Relaxed structures from a DFT study of Ti(C5Me5)(OMe)3 adsorbed on bare C54-TiSi2(001)

They can include metastable forms and reference structures, such as a clean host or a free molecule. Learned potentials proposed many of the starting structures, and made any amorphous part.

A slab (C13H24O3Si64Ti33), relaxed in r2SCAN+rVV10 with the first 48 atoms held:
137
Lattice="12.5473 0 0 -1.763 12.492 0 0 0 30" pbc="T T F"
Si 4.962 0.254 5
Ti 2.242 0.781 5
Si 12.07 1.307 5
Si 9.447 1.816 5
Ti 6.727 2.342 5
Si 4.008 2.869 5
Si 1.384 3.377 5
Ti 11.212 3.904 5
Si 8.493 4.43 5
Si 5.869 4.939 5
Ti 3.15 5.465 5
Si 0.43 5.992 5
Si 10.354 6.5 5
Ti 7.635 7.027 5
Si 4.915 7.553 5
Si 2.292 8.062 5
Ti -0.428 8.588 5
Si 9.4 9.115 5
Si 6.776 9.623 5
Ti 4.057 10.15 5
Si 1.337 10.676 5
Si -1.286 11.184 5
Ti 8.542 11.711 5
Si 5.822 12.238 5
Ti 0 0 7.127
Si 9.828 0.527 7.127
Si 7.204 1.035 7.127
Ti 4.485 1.562 7.127
Si 1.765 2.088 7.127
Si 11.689 2.596 7.127
Ti 8.97 3.123 7.127
Si 6.25 3.65 7.127
Si 3.627 4.158 7.127
Ti 0.907 4.684 7.127
Si 10.735 5.211 7.127
Si 8.112 5.719 7.127
Ti 5.392 6.246 7.127
Si 2.673 6.773 7.127
Si 0.049 7.281 7.127
Ti 9.877 7.808 7.127
Si 7.157 8.334 7.127
Si 4.534 8.842 7.127
Ti 1.815 9.369 7.127
Si -0.905 9.896 7.127
Si 9.019 10.404 7.127
Ti 6.299 10.931 7.127
Si 3.58 11.457 7.127
Si 0.956 11.965 7.127
Si 9.877 4.181 9.248
Ti 8.075 9.372 9.249
Si 9.875 11.426 9.245
Ti 4.522 12.488 9.245
Si 3.553 0.544 9.259
Si 0.912 1.061 9.289
Ti 10.744 1.561 9.322
Si 8.055 2.062 9.253
Si 5.421 2.544 9.299
Ti 2.697 3.132 9.302
Si -0.023 3.662 9.325
Ti 7.178 4.687 9.347
Si 4.477 5.186 9.255
Ti 11.66 6.252 9.281
Si 8.937 6.828 9.292
Si 6.3 7.315 9.254
Ti 3.613 7.808 9.313
Si 0.903 8.301 9.284
Si 10.813 8.831 9.254
Si 5.351 9.936 9.283
Si 2.732 10.419 9.266
Ti 0.025 10.934 9.304
Si 7.241 11.921 9.283
Si 1.839 5.699 9.35
Si 11.242 0.048 11.341
Si 3.245 1.761 11.337
Si 10.188 3.047 11.334
Si 4.148 6.34 11.336
Si 11.077 7.612 11.332
Ti 8.574 0.733 11.376
Si 7.665 3.154 11.396
Ti 5.038 3.894 11.412
Si -0.474 4.916 11.411
Ti 9.345 5.482 11.393
Si 6.701 6.223 11.389
Ti 5.785 8.64 11.388
Si 3.091 9.268 11.384
Si 0.533 9.517 11.365
Ti 10.387 10.132 11.393
Ti 2.215 11.729 11.398
Si -0.491 12.355 11.394
Si 5.864 1.173 11.469
Si 2.3 4.41 11.525
Si 8.501 8.175 11.476
Si 7.672 10.565 11.464
Si 4.926 11.285 11.451
Ti 0.437 2.38 11.562
Ti 1.33 6.983 11.569
O 0.261 2.693 13.475
H 4.593 2.966 13.453
H 4.942 4.768 13.481
O 1.159 6.748 13.495
H 10.099 4.854 13.633
H 11.195 1.425 13.764
Ti 1.009 4.649 13.881
H 0.095 8.48 13.898
H 2.18 1.313 14.135
C 4.619 3.886 14.061
H 3.557 7.109 14.13
H 10.545 6.51 14.159
C 11.912 2.017 14.343
C 10.586 5.449 14.446
C 0.682 7.718 14.419
C 3.303 4.141 14.718
O -0.666 5.026 14.681
H 5.41 3.726 14.803
H 11.368 2.743 14.95
H 1.527 8.209 14.909
H -0.078 1.337 14.993
H 3.693 1.411 15.027
C 2.631 1.67 15.066
C 3.713 6.654 15.114
H 4.786 6.461 15.212
H 0.054 7.234 15.165
C 2.457 3.137 15.266
H 9.962 5.31 15.339
C 2.937 5.393 15.29
H 2.187 1.106 15.888
H 3.446 7.395 15.869
C 1.553 3.776 16.152
C 1.854 5.163 16.172
H -0.439 3.567 16.92
H 0.513 2.078 16.98
H 0.13 6.107 17.033
H 1.575 7.126 17.022
C 0.563 3.16 17.08
C 1.219 6.105 17.137
H 0.836 3.384 18.116
H 1.44 5.789 18.162

A slab (C13H24O3Si64Ti33), relaxed in r2SCAN+rVV10 with the first 48 atoms held:
137
Lattice="12.5473 0 0 -1.763 12.492 0 0 0 30" pbc="T T F"
Si 4.962 0.254 5
Ti 2.242 0.781 5
Si 12.07 1.307 5
Si 9.447 1.816 5
Ti 6.727 2.342 5
Si 4.008 2.869 5
Si 1.384 3.377 5
Ti 11.212 3.904 5
Si 8.493 4.43 5
Si 5.869 4.939 5
Ti 3.15 5.465 5
Si 0.43 5.992 5
Si 10.354 6.5 5
Ti 7.635 7.027 5
Si 4.915 7.553 5
Si 2.292 8.062 5
Ti -0.428 8.588 5
Si 9.4 9.115 5
Si 6.776 9.623 5
Ti 4.057 10.15 5
Si 1.337 10.676 5
Si -1.286 11.184 5
Ti 8.542 11.711 5
Si 5.822 12.238 5
Ti 0 0 7.127
Si 9.828 0.527 7.127
Si 7.204 1.035 7.127
Ti 4.485 1.562 7.127
Si 1.765 2.088 7.127
Si 11.689 2.596 7.127
Ti 8.97 3.123 7.127
Si 6.25 3.65 7.127
Si 3.627 4.158 7.127
Ti 0.907 4.684 7.127
Si 10.735 5.211 7.127
Si 8.112 5.719 7.127
Ti 5.392 6.246 7.127
Si 2.673 6.773 7.127
Si 0.049 7.281 7.127
Ti 9.877 7.808 7.127
Si 7.157 8.334 7.127
Si 4.534 8.842 7.127
Ti 1.815 9.369 7.127
Si -0.905 9.896 7.127
Si 9.019 10.404 7.127
Ti 6.299 10.931 7.127
Si 3.58 11.457 7.127
Si 0.956 11.965 7.127
Si 9.876 4.181 9.248
Ti 8.074 9.373 9.25
Si 9.872 11.429 9.246
Ti 4.521 12.489 9.245
Si 3.552 0.543 9.258
Si 0.912 1.061 9.29
Ti 10.743 1.562 9.321
Si 8.053 2.063 9.252
Si 5.42 2.545 9.299
Ti 2.696 3.133 9.305
Si -0.022 3.661 9.326
Ti 7.177 4.688 9.347
Si 4.476 5.187 9.255
Si 1.837 5.701 9.348
Ti 11.658 6.254 9.282
Si 8.936 6.829 9.291
Si 6.3 7.315 9.254
Ti 3.612 7.809 9.312
Si 0.901 8.305 9.283
Si 10.81 8.835 9.252
Si 5.35 9.937 9.283
Si 2.732 10.42 9.266
Ti 0.023 10.937 9.301
Si 7.24 11.923 9.283
Si 11.242 0.053 11.342
Si 3.245 1.755 11.336
Si 10.189 3.048 11.334
Si 4.147 6.342 11.335
Si 11.077 7.62 11.328
Ti 8.573 0.736 11.377
Si 7.663 3.157 11.395
Ti 5.033 3.894 11.412
Si -0.472 4.916 11.41
Ti 9.345 5.484 11.392
Si 6.7 6.223 11.39
Ti 5.785 8.641 11.388
Si 3.088 9.267 11.383
Si 0.528 9.526 11.364
Ti 10.384 10.136 11.394
Si 4.927 11.285 11.45
Ti 2.216 11.729 11.4
Si -0.49 12.352 11.396
Si 5.863 1.176 11.468
Si 2.296 4.422 11.525
Si 8.5 8.175 11.475
Si 7.669 10.569 11.463
Ti 0.438 2.383 11.566
Ti 1.329 6.989 11.564
O 0.264 2.703 13.479
H 4.563 2.968 13.457
H 4.944 4.763 13.484
O 1.142 6.766 13.488
H 10.09 4.873 13.62
H 11.205 1.428 13.774
Ti 1.001 4.668 13.878
H 0.125 8.525 13.888
H 2.229 1.347 14.141
C 4.604 3.887 14.065
H 10.538 6.529 14.148
H 3.527 7.152 14.115
C 11.915 2.03 14.35
C 10.577 5.468 14.434
C 0.675 7.739 14.412
C 3.292 4.165 14.719
O -0.678 5.042 14.674
H 5.391 3.714 14.808
H 11.365 2.761 14.945
H 1.523 8.197 14.928
H -0.074 1.362 15.01
H 3.675 1.437 15.139
C 2.615 1.703 15.101
H 4.79 6.478 15.139
C 3.717 6.682 15.086
H 0.016 7.266 15.138
C 2.441 3.173 15.281
H 9.948 5.331 15.325
C 2.935 5.426 15.277
H 2.109 1.146 15.89
H 3.486 7.415 15.86
C 1.541 3.828 16.16
C 1.85 5.213 16.163
H -0.456 3.644 16.917
H 0.483 2.149 17.005
H 0.136 6.186 17.012
H 1.596 7.184 17.002
C 0.542 3.232 17.091
C 1.224 6.168 17.119
H 0.809 3.469 18.125
H 1.436 5.854 18.147

A slab (C13H24O3Si64Ti33), relaxed in r2SCAN+rVV10 with the first 48 atoms held:
137
Lattice="12.5473 0 0 -1.763 12.492 0 0 0 30" pbc="T T F"
Si 4.962 0.254 5
Ti 2.242 0.781 5
Si 12.07 1.307 5
Si 9.447 1.816 5
Ti 6.727 2.342 5
Si 4.008 2.869 5
Si 1.384 3.377 5
Ti 11.212 3.904 5
Si 8.493 4.43 5
Si 5.869 4.939 5
Ti 3.15 5.465 5
Si 0.43 5.992 5
Si 10.354 6.5 5
Ti 7.635 7.027 5
Si 4.915 7.553 5
Si 2.292 8.062 5
Ti -0.428 8.588 5
Si 9.4 9.115 5
Si 6.776 9.623 5
Ti 4.057 10.15 5
Si 1.337 10.676 5
Si -1.286 11.184 5
Ti 8.542 11.711 5
Si 5.822 12.238 5
Ti 0 0 7.127
Si 9.828 0.527 7.127
Si 7.204 1.035 7.127
Ti 4.485 1.562 7.127
Si 1.765 2.088 7.127
Si 11.689 2.596 7.127
Ti 8.97 3.123 7.127
Si 6.25 3.65 7.127
Si 3.627 4.158 7.127
Ti 0.907 4.684 7.127
Si 10.735 5.211 7.127
Si 8.112 5.719 7.127
Ti 5.392 6.246 7.127
Si 2.673 6.773 7.127
Si 0.049 7.281 7.127
Ti 9.877 7.808 7.127
Si 7.157 8.334 7.127
Si 4.534 8.842 7.127
Ti 1.815 9.369 7.127
Si -0.905 9.896 7.127
Si 9.019 10.404 7.127
Ti 6.299 10.931 7.127
Si 3.58 11.457 7.127
Si 0.956 11.965 7.127
Si 0.918 1.058 9.236
Ti 2.696 3.129 9.245
Si 4.476 5.2 9.249
Ti 8.084 9.372 9.245
Ti 6.289 -0.001 9.27
Si 3.555 0.549 9.323
Ti 10.744 1.559 9.329
Si 8.046 2.068 9.258
Si 5.423 2.57 9.286
Si -0.022 3.656 9.257
Si 9.89 4.169 9.259
Ti 7.196 4.683 9.324
Si 1.837 5.697 9.313
Ti 11.646 6.246 9.285
Si 8.93 6.827 9.277
Si 6.31 7.302 9.265
Ti 3.596 7.82 9.341
Si 0.902 8.311 9.316
Si 10.805 8.85 9.254
Si 5.363 9.899 9.265
Si 2.738 10.408 9.348
Ti 0.032 10.934 9.316
Si 9.859 11.444 9.266
Si 7.243 11.92 9.279
Si -0.359 4.838 11.35
Si 4.109 6.34 11.328
Si 11.098 7.645 11.326
Si 5.025 11.13 11.344
Si -0.5 12.412 11.302
Si 11.255 0.11 11.389
Ti 8.561 0.744 11.376
Si 5.734 1.323 11.406
Si 3.121 1.938 11.434
Ti 0.419 2.345 11.388
Si 10.229 3.037 11.405
Si 7.688 3.198 11.392
Ti 4.972 3.898 11.401
Ti 9.375 5.504 11.358
Si 6.682 6.128 11.372
Si 8.532 8.157 11.444
Ti 5.86 8.614 11.439
Si 0.466 9.489 11.399
Ti 10.365 10.139 11.437
Si 7.683 10.616 11.432
Si 2.259 4.349 11.45
Si 3.168 9.22 11.533
Ti 1.39 7.017 11.568
Ti 2.199 11.718 11.58
O 1.211 7.34 13.48
H 5.331 7.693 13.456
H 5.762 9.479 13.503
O 1.869 11.463 13.48
H 10.841 9.35 13.684
H -1.109 11.056 13.709
H 2.622 0.733 13.882
Ti 1.834 9.354 13.869
H 0.262 5.632 14.14
H 3.544 6.167 14.133
H -0.756 7.094 14.091
C 5.396 8.607 14.072
H 4.278 11.913 14.084
C 0.247 6.713 14.314
C -1.145 10.108 14.282
C 1.395 12.428 14.406
O 0.115 9.661 14.627
C 4.094 8.909 14.735
H 6.182 8.4 14.807
H 4 0.384 14.939
H 5.586 11.242 15.048
C 4.511 11.441 15.045
H 0.723 11.95 15.118
C 3.427 6.46 15.18
H 10.79 10.297 15.174
C 3.249 7.931 15.332
C 3.743 10.182 15.27
H 0.466 6.917 15.357
H 2.582 5.9 15.58
H 4.325 6.129 15.714
H 4.311 12.171 15.83
C 2.37 8.602 16.215
C 2.671 9.986 16.175
H 0.381 8.368 16.999
H 0.967 10.972 17.038
H 2.42 11.976 16.974
C 2.057 10.961 17.121
H 1.412 6.938 17.198
C 1.402 8.027 17.194
H 1.66 8.356 18.205
H 2.293 10.672 18.151

The free adsorbate (C13H24O3Ti), relaxed in r2SCAN+rVV10:
41
C13H24O3Ti
Ti -0.564 0.147 -0.523
C -0.564 -1.856 2.221
C 0.313 -0.974 1.396
C 0.491 0.419 1.625
C -0.153 1.187 2.726
C 1.381 0.92 0.642
C 1.848 2.335 0.538
C 1.755 -0.164 -0.199
C 2.694 -0.133 -1.361
C 1.108 -1.339 0.279
C 1.301 -2.7 -0.303
H -0.13 -2.025 3.211
H -0.716 -2.83 1.756
H -1.546 -1.4 2.37
H -1.237 1.054 2.708
H 0.054 2.254 2.644
H 0.215 0.851 3.7
H 2.314 2.535 -0.425
H 2.587 2.56 1.313
H 1.027 3.045 0.661
H 2.916 0.886 -1.676
H 3.646 -0.61 -1.106
H 2.29 -0.668 -2.224
H 0.733 -3.453 0.241
H 2.355 -2.988 -0.258
H 0.995 -2.743 -1.351
C 0.215 2.465 -2.485
O -0.368 1.396 -1.814
H 1.253 2.244 -2.76
H 0.21 3.372 -1.868
H -0.342 2.673 -3.404
C -2.062 -2.38 -1.055
O -1.309 -1.262 -1.423
H -1.418 -3.218 -0.764
H -2.677 -2.704 -1.901
H -2.726 -2.152 -0.211
C -3.218 1.063 -0.211
O -2.035 0.697 0.463
H -3.078 1.989 -0.781
H -4.015 1.223 0.522
H -3.542 0.284 -0.913

A slab (C13H24O3Si64Ti33), relaxed in rev-vdW-DF2 with the first 48 atoms held:
137
Lattice="12.6175 0 0 -1.7729 12.5619 0 0 0 30.168" pbc="T T F"
Si 4.99 0.255 5.028
Ti 2.255 0.785 5.028
Si 12.138 1.314 5.028
Si 9.5 1.826 5.028
Ti 6.765 2.355 5.028
Si 4.03 2.885 5.028
Si 1.392 3.396 5.028
Ti 11.275 3.926 5.028
Si 8.541 4.455 5.028
Si 5.902 4.967 5.028
Ti 3.168 5.496 5.028
Si 0.432 6.026 5.028
Si 10.412 6.536 5.028
Ti 7.678 7.066 5.028
Si 4.942 7.595 5.028
Si 2.305 8.107 5.028
Ti -0.43 8.636 5.028
Si 9.453 9.166 5.028
Si 6.814 9.677 5.028
Ti 4.08 10.207 5.028
Si 1.344 10.736 5.028
Si -1.293 11.247 5.028
Ti 8.59 11.777 5.028
Si 5.855 12.306 5.028
Ti 0 0 7.167
Si 9.883 0.53 7.167
Si 7.244 1.041 7.167
Ti 4.51 1.571 7.167
Si 1.775 2.1 7.167
Si 11.755 2.611 7.167
Ti 9.02 3.141 7.167
Si 6.285 3.67 7.167
Si 3.647 4.181 7.167
Ti 0.912 4.71 7.167
Si 10.795 5.24 7.167
Si 8.157 5.751 7.167
Ti 5.422 6.281 7.167
Si 2.688 6.811 7.167
Si 0.049 7.322 7.167
Ti 9.932 7.852 7.167
Si 7.197 8.381 7.167
Si 4.559 8.892 7.167
Ti 1.825 9.421 7.167
Si -0.91 9.951 7.167
Si 9.069 10.462 7.167
Ti 6.334 10.992 7.167
Si 3.6 11.521 7.167
Si 0.961 12.032 7.167
Si 3.582 0.542 9.31
Si 0.913 1.059 9.347
Si 8.1 2.085 9.304
Si 5.444 2.564 9.345
Si 9.926 4.2 9.296
Si 4.508 5.222 9.307
Ti 11.724 6.287 9.334
Si 8.991 6.86 9.336
Si 6.333 7.346 9.307
Si 0.912 8.357 9.344
Si 10.863 8.884 9.303
Ti 8.12 9.424 9.306
Si 5.386 9.989 9.333
Si 2.744 10.469 9.322
Ti 0.023 10.996 9.343
Si 9.934 11.499 9.299
Si 7.272 11.993 9.332
Ti 4.546 12.559 9.299
Ti 10.803 1.571 9.365
Ti 2.714 3.151 9.355
Si -0.009 3.68 9.379
Ti 7.218 4.714 9.386
Si 1.838 5.733 9.4
Ti 3.634 7.852 9.351
Si 11.295 0.067 11.408
Ti 8.614 0.755 11.427
Si 3.238 1.754 11.403
Si 10.257 3.054 11.393
Ti 9.414 5.511 11.444
Si 4.145 6.392 11.4
Si 11.158 7.67 11.396
Ti 5.822 8.675 11.442
Si 0.52 9.609 11.438
Ti 10.427 10.193 11.446
Si 5.883 1.206 11.523
Si 7.704 3.206 11.459
Ti 5.047 3.918 11.461
Si -0.472 4.941 11.477
Si 6.732 6.225 11.453
Si 8.56 8.185 11.525
Si 3.108 9.286 11.454
Si 7.679 10.649 11.52
Si 4.978 11.337 11.511
Ti 2.243 11.788 11.454
Si -0.486 12.392 11.467
Ti 0.448 2.392 11.622
Si 2.297 4.439 11.592
Ti 1.331 7.026 11.623
O 0.221 2.701 13.533
H 4.568 2.981 13.492
H 4.942 4.793 13.531
O 1.111 6.81 13.549
H 10.135 4.926 13.62
H 11.183 1.465 13.802
Ti 0.977 4.685 13.923
H 0.063 8.567 13.942
H 2.25 1.347 14.146
C 4.597 3.905 14.108
H 3.579 7.128 14.143
H 10.562 6.573 14.24
C 11.921 2.033 14.395
C 10.608 5.492 14.478
C 0.635 7.788 14.473
O -0.715 5.062 14.72
C 3.275 4.173 14.758
H 5.386 3.73 14.863
H -0.154 1.322 15.039
H 11.393 2.771 15.017
H 1.486 8.27 14.98
C 2.608 1.698 15.129
H 3.674 1.427 15.198
C 3.701 6.692 15.151
H -0.015 7.309 15.215
C 2.426 3.17 15.317
C 2.914 5.433 15.329
H 4.778 6.498 15.289
H 9.956 5.302 15.353
H 2.074 1.126 15.901
H 3.412 7.458 15.883
C 1.526 3.817 16.209
C 1.831 5.208 16.222
H 0.481 2.111 17.044
H -0.473 3.614 16.994
C 0.537 3.201 17.146
H 0.109 6.183 17.086
H 1.585 7.181 17.087
C 1.206 6.158 17.192
H 0.819 3.423 18.19
H 1.418 5.83 18.225

A slab (C13H24O3Si64Ti33), relaxed in vdW-DF2 with the first 48 atoms held:
137
Lattice="12.8861 0 0 -1.8106 12.8293 0 0 0 30.81" pbc="T T F"
Si 5.096 0.261 5.135
Ti 2.303 0.802 5.135
Si 12.396 1.342 5.135
Si 9.702 1.865 5.135
Ti 6.909 2.405 5.135
Si 4.116 2.946 5.135
Si 1.421 3.468 5.135
Ti 11.515 4.009 5.135
Si 8.722 4.55 5.135
Si 6.028 5.072 5.135
Ti 3.235 5.613 5.135
Si 0.442 6.154 5.135
Si 10.634 6.676 5.135
Ti 7.841 7.217 5.135
Si 5.048 7.757 5.135
Si 2.354 8.28 5.135
Ti -0.44 8.82 5.135
Si 9.654 9.361 5.135
Si 6.959 9.883 5.135
Ti 4.166 10.424 5.135
Si 1.373 10.964 5.135
Si -1.321 11.486 5.135
Ti 8.773 12.027 5.135
Si 5.979 12.568 5.135
Ti 0 0 7.319
Si 10.093 0.541 7.319
Si 7.399 1.063 7.319
Ti 4.606 1.604 7.319
Si 1.813 2.144 7.319
Si 12.005 2.666 7.319
Ti 9.212 3.207 7.319
Si 6.419 3.749 7.319
Si 3.725 4.27 7.319
Ti 0.931 4.811 7.319
Si 11.025 5.352 7.319
Si 8.331 5.873 7.319
Ti 5.538 6.415 7.319
Si 2.745 6.956 7.319
Si 0.05 7.478 7.319
Ti 10.144 8.019 7.319
Si 7.35 8.559 7.319
Si 4.656 9.081 7.319
Ti 1.864 9.622 7.319
Si -0.929 10.163 7.319
Si 9.262 10.685 7.319
Ti 6.469 11.226 7.319
Si 3.677 11.766 7.319
Si 0.982 12.288 7.319
Si 3.658 0.573 9.457
Ti 11.022 1.607 9.507
Si 8.206 2.211 9.496
Si 5.561 2.623 9.494
Ti 2.761 3.226 9.54
Si 0.026 3.747 9.546
Si 10.145 4.24 9.466
Ti 7.37 4.814 9.535
Si 4.578 5.381 9.479
Ti -0.907 6.419 9.501
Si 9.183 7.013 9.501
Si 6.538 7.423 9.49
Ti 3.725 8.015 9.515
Si 11.088 9.067 9.456
Si 5.662 10.123 9.493
Si 2.703 10.706 9.48
Si 10.229 11.754 9.485
Si 7.274 12.328 9.495
Si 0.856 1.063 9.594
Si 1.845 5.852 9.597
Si 1.002 8.533 9.588
Ti 8.315 9.635 9.623
Ti 0.027 11.225 9.557
Ti 4.622 12.813 9.608
Si 4.152 10.314 11.392
Si 8.772 12.136 11.396
Ti 8.611 0.895 11.618
Si 3.112 1.648 11.569
Si 10.569 3.056 11.586
Ti 5.065 4.014 11.567
Si -0.515 4.984 11.618
Ti 9.71 5.604 11.552
Si 4.144 6.568 11.609
Si 11.614 7.984 11.558
Ti 6.125 8.736 11.62
Ti 10.701 10.396 11.627
Ti 2.223 12.06 11.625
Si 5.608 1.47 11.736
Si 8.071 3.459 11.724
Si 6.684 6.192 11.687
Si 0.81 9.767 11.689
Si -0.722 12.676 11.718
Ti 0.551 2.522 11.841
Si 2.372 4.605 11.802
Si 9.137 8.116 11.807
Ti 1.249 7.071 11.878
Si 8.163 10.089 12.595
Si 4.77 12.352 12.597
O 0.343 2.781 13.806
H 4.986 4.82 13.889
O 1.156 6.882 13.864
H 11.745 1.306 13.952
H 4.679 3.047 13.968
H 10.423 5.111 13.984
Ti 1.024 4.757 14.313
H 0.054 8.619 14.273
H 2.517 1.435 14.523
C 4.691 3.982 14.535
C 12.283 2.004 14.596
H 3.72 7.165 14.594
H 10.915 6.691 14.656
C 0.689 7.902 14.794
C 10.9 5.612 14.852
H 11.577 2.681 15.081
O -0.685 5.109 15.085
C 3.372 4.242 15.216
H 1.548 8.432 15.21
H 5.502 3.881 15.269
H -0.06 1.433 15.351
C 2.721 1.747 15.551
C 3.776 6.777 15.616
H 0.119 7.432 15.591
H 10.261 5.423 15.723
H 3.757 1.47 15.771
C 2.518 3.228 15.755
C 2.991 5.499 15.788
H 4.835 6.607 15.839
H 2.08 1.158 16.207
H 3.424 7.561 16.288
C 1.588 3.864 16.633
C 1.889 5.263 16.663
H -0.451 3.605 17.308
H 0.533 2.141 17.425
C 0.553 3.225 17.525
H 0.148 6.229 17.512
H 1.597 7.243 17.504
C 1.236 6.223 17.625
H 0.763 3.455 18.575
H 1.448 5.919 18.657

A slab (C13H24O3Si64Ti33), relaxed in optB88-vdW with the first 48 atoms held:
137
Lattice="12.6778 0 0 -1.7814 12.6219 0 0 0 30.312" pbc="T T F"
Si 5.014 0.257 5.052
Ti 2.265 0.789 5.052
Si 12.195 1.321 5.052
Si 9.545 1.835 5.052
Ti 6.797 2.366 5.052
Si 4.05 2.899 5.052
Si 1.398 3.412 5.052
Ti 11.329 3.945 5.052
Si 8.581 4.476 5.052
Si 5.93 4.99 5.052
Ti 3.183 5.522 5.052
Si 0.434 6.054 5.052
Si 10.462 6.568 5.052
Ti 7.714 7.1 5.052
Si 4.966 7.632 5.052
Si 2.316 8.146 5.052
Ti -0.433 8.677 5.052
Si 9.498 9.21 5.052
Si 6.847 9.723 5.052
Ti 4.099 10.256 5.052
Si 1.351 10.787 5.052
Si -1.299 11.3 5.052
Ti 8.631 11.833 5.052
Si 5.883 12.365 5.052
Ti 0 0 7.201
Si 9.93 0.532 7.201
Si 7.279 1.046 7.201
Ti 4.532 1.578 7.201
Si 1.783 2.11 7.201
Si 11.811 2.623 7.201
Ti 9.063 3.156 7.201
Si 6.315 3.688 7.201
Si 3.665 4.201 7.201
Ti 0.916 4.733 7.201
Si 10.847 5.265 7.201
Si 8.196 5.779 7.201
Ti 5.448 6.311 7.201
Si 2.701 6.843 7.201
Si 0.049 7.357 7.201
Ti 9.98 7.889 7.201
Si 7.231 8.421 7.201
Si 4.581 8.934 7.201
Ti 1.834 9.466 7.201
Si -0.914 9.999 7.201
Si 9.113 10.512 7.201
Ti 6.364 11.045 7.201
Si 3.617 11.576 7.201
Si 0.966 12.089 7.201
Si 3.589 0.567 9.324
Si 5.461 2.615 9.344
Si 9.978 4.202 9.327
Ti 7.252 4.736 9.31
Si 4.519 5.261 9.343
Si 9.046 6.868 9.345
Si 10.919 8.921 9.32
Si 2.653 10.544 9.324
Si 10.073 11.551 9.329
Si 0.87 1.057 9.422
Ti 10.837 1.586 9.387
Si 8.085 2.186 9.351
Ti 2.708 3.174 9.377
Si 0.002 3.676 9.388
Si 1.842 5.763 9.432
Ti -0.881 6.31 9.355
Si 6.418 7.287 9.352
Ti 3.67 7.881 9.393
Si 0.962 8.387 9.425
Si 5.57 9.946 9.365
Ti 0.028 11.041 9.402
Si 7.152 12.148 9.361
Ti 8.175 9.485 9.461
Ti 4.55 12.602 9.451
Si 4.012 10.044 11.227
Si 8.692 12.039 11.223
Si 3.101 1.69 11.406
Si 10.359 3.043 11.408
Si 4.105 6.428 11.425
Si 11.382 7.804 11.393
Ti 8.485 0.952 11.476
Si 5.617 1.433 11.508
Si 7.76 3.56 11.547
Ti 4.995 3.935 11.485
Si -0.467 4.904 11.451
Ti 9.574 5.54 11.458
Si 6.803 5.952 11.522
Si 8.876 8.005 11.547
Ti 6.005 8.519 11.479
Si 0.789 9.641 11.494
Ti 10.504 10.216 11.481
Ti 2.208 11.881 11.477
Si -0.696 12.434 11.51
Si 2.299 4.499 11.613
Ti 0.524 2.455 11.659
Ti 1.241 6.966 11.693
Si 7.935 10.004 12.291
Si 4.782 12.074 12.293
O 0.262 2.707 13.568
H 4.554 3.013 13.555
H 4.914 4.814 13.607
O 1.075 6.799 13.63
H 11.43 1.272 13.666
H 10.143 4.895 13.667
Ti 0.964 4.678 13.995
H -0.022 8.529 14.004
H 10.686 6.566 14.104
H 2.283 1.348 14.191
C 4.579 3.927 14.179
H 3.59 7.095 14.228
C 11.988 1.951 14.326
C 10.658 5.517 14.451
C 0.572 7.781 14.544
O 11.926 5.023 14.737
H 11.291 2.637 14.825
C 3.263 4.174 14.846
H 5.377 3.746 14.918
H 1.411 8.293 15.033
H -0.164 1.346 15.076
C 2.618 1.689 15.182
H 3.682 1.429 15.269
H 10.006 5.47 15.34
C 3.657 6.695 15.251
H -0.056 7.295 15.295
C 2.418 3.159 15.384
C 2.881 5.426 15.419
H 4.723 6.523 15.461
H 2.076 1.104 15.933
H 3.313 7.475 15.937
C 1.489 3.789 16.258
C 1.783 5.184 16.29
H 12.135 3.52 16.924
H 0.464 2.064 17.067
C 0.468 3.155 17.149
H 0.043 6.124 17.153
H 1.493 7.15 17.152
C 1.136 6.122 17.259
H 0.675 3.406 18.2
H 1.356 5.801 18.288

The free adsorbate (C13H24O3Ti), relaxed in optB88-vdW:
41
C13H24O3Ti
Ti -0.574 -0.452 0.32
C 1.383 2.09 1.626
C 1.144 1.265 0.404
C 0.23 1.6 -0.64
C -0.63 2.827 -0.651
C 0.312 0.586 -1.637
C -0.399 0.538 -2.954
C 1.259 -0.388 -1.196
C 1.656 -1.602 -1.981
C 1.776 0.037 0.066
C 2.826 -0.652 0.884
H 1.83 3.058 1.362
H 2.062 1.588 2.324
H 0.443 2.283 2.158
H -1.139 2.963 0.312
H -1.395 2.784 -1.432
H -0.026 3.728 -0.829
H -0.946 -0.404 -3.092
H 0.318 0.624 -3.783
H -1.116 1.358 -3.058
H 0.783 -2.13 -2.387
H 2.29 -1.324 -2.836
H 2.223 -2.313 -1.373
H 3.788 -0.125 0.811
H 2.992 -1.68 0.549
H 2.558 -0.688 1.948
C -3.261 0.288 -0.895
O -2.208 -0.559 -0.512
H -3.083 0.723 -1.89
H -3.391 1.114 -0.176
H -4.198 -0.286 -0.937
C 0.524 -3.275 1.178
O -0.26 -2.176 0.81
H 1.172 -3.597 0.348
H -0.128 -4.119 1.449
H 1.162 -3.038 2.043
C -2.032 -0.152 2.761
O -1.054 0.41 1.903
H -2.984 -0.321 2.233
H -2.213 0.536 3.6
H -1.695 -1.119 3.168
